Relaxed crystal structures

Co3Ge (P-6m2), relaxed in PBEsol:
{"group": "P-6m2", "cell": {"a": 2.642, "c": 7.575}, "sites": [["Co", "1a", 0, 0, 0], ["Co", "2h", "1/3", "2/3", 0.2498], ["Ge", "1b", 0, 0, 0.5]]}

Co2CN (P-6m2), relaxed in PBEsol:
{"group": "P-6m2", "cell": {"a": 2.697, "c": 4.981}, "sites": [["C", "1a", 0, 0, 0], ["Co", "2h", "1/3", "2/3", 0.2383], ["N", "1b", 0, 0, 0.5]]}
